Relaxed point defects in TeWCa2O8 (I-4)

Each is one defect in a periodic cell, named by the atoms that it adds and removes. Nearby atoms may have rearranged, and its site needn't be the most stable one. Unless it was free, the lattice is the bulk crystal's, which may come from another functional.

One O vacancy (Ca10O39Te5W5), relaxed in r2SCAN:
59
Lattice="7.8792 2.6264 -5.6786 -2.6264 7.8792 -5.6786 -2.6264 7.8792 5.6786" pbc="T T T"
W 5.279 7.878 -8.538
Ca 2.709 10.474 -8.533
O 6.058 6.587 -7.553
O 4.472 9.11 -7.509
O 1.749 9.152 -6.678
O 3.51 11.81 -6.652
O 1.786 14.378 -6.662
O 3.489 6.613 -6.614
Te 2.63 7.912 -5.662
Te 2.66 13.105 -5.686
Ca 5.202 5.363 -5.61
Ca -0.011 10.463 -5.647
O 3.992 3.482 -4.686
O 1.384 7.035 -4.665
O -1.325 8.681 -4.652
O 3.877 8.809 -4.66
O 3.956 13.978 -4.744
O 1.458 12.206 -4.637
O 1.531 17.402 -4.576
O 6.622 4.441 -3.862
O 1.453 4.452 -3.81
O 3.955 6.122 -3.761
O 1.36 9.692 -3.792
O -1.314 11.338 -3.809
O 1.398 14.867 -3.802
O -1.217 5.978 -3.715
O 4.046 11.335 -3.723
Ca 0 7.877 -2.85
W -2.588 10.48 -2.887
W 2.696 10.486 -2.888
W 2.691 5.276 -2.81
Ca 5.339 7.914 -2.77
Ca 0.051 13.135 -2.832
O 1.739 1.307 -1.867
O -1.786 9.242 -1.879
O 3.493 9.25 -1.875
O -3.39 11.73 -1.891
O -1.76 14.501 -1.859
O 3.476 3.992 -1.841
O 1.827 6.499 -1.837
O 2.044 11.752 -1.808
O 0.817 3.915 -0.96
O 0.905 9.221 -0.961
O -0.736 11.815 -0.983
O -0.806 6.556 -0.938
O -4.333 14.46 -0.916
Te 5.215 10.571 -0.058
Te 0.05 5.262 0.016
Ca -2.567 7.888 0.008
Te 0.069 10.516 0.013
Ca -2.601 13.169 -0.007
Ca 2.694 7.895 0.051
O -1.248 4.432 1.004
O 1.371 6.078 0.974
O -1.253 9.691 0.962
O -1.206 7.072 1.897
O 1.254 8.711 1.908
Ca -2.559 10.633 2.728
W 0.006 7.904 2.907
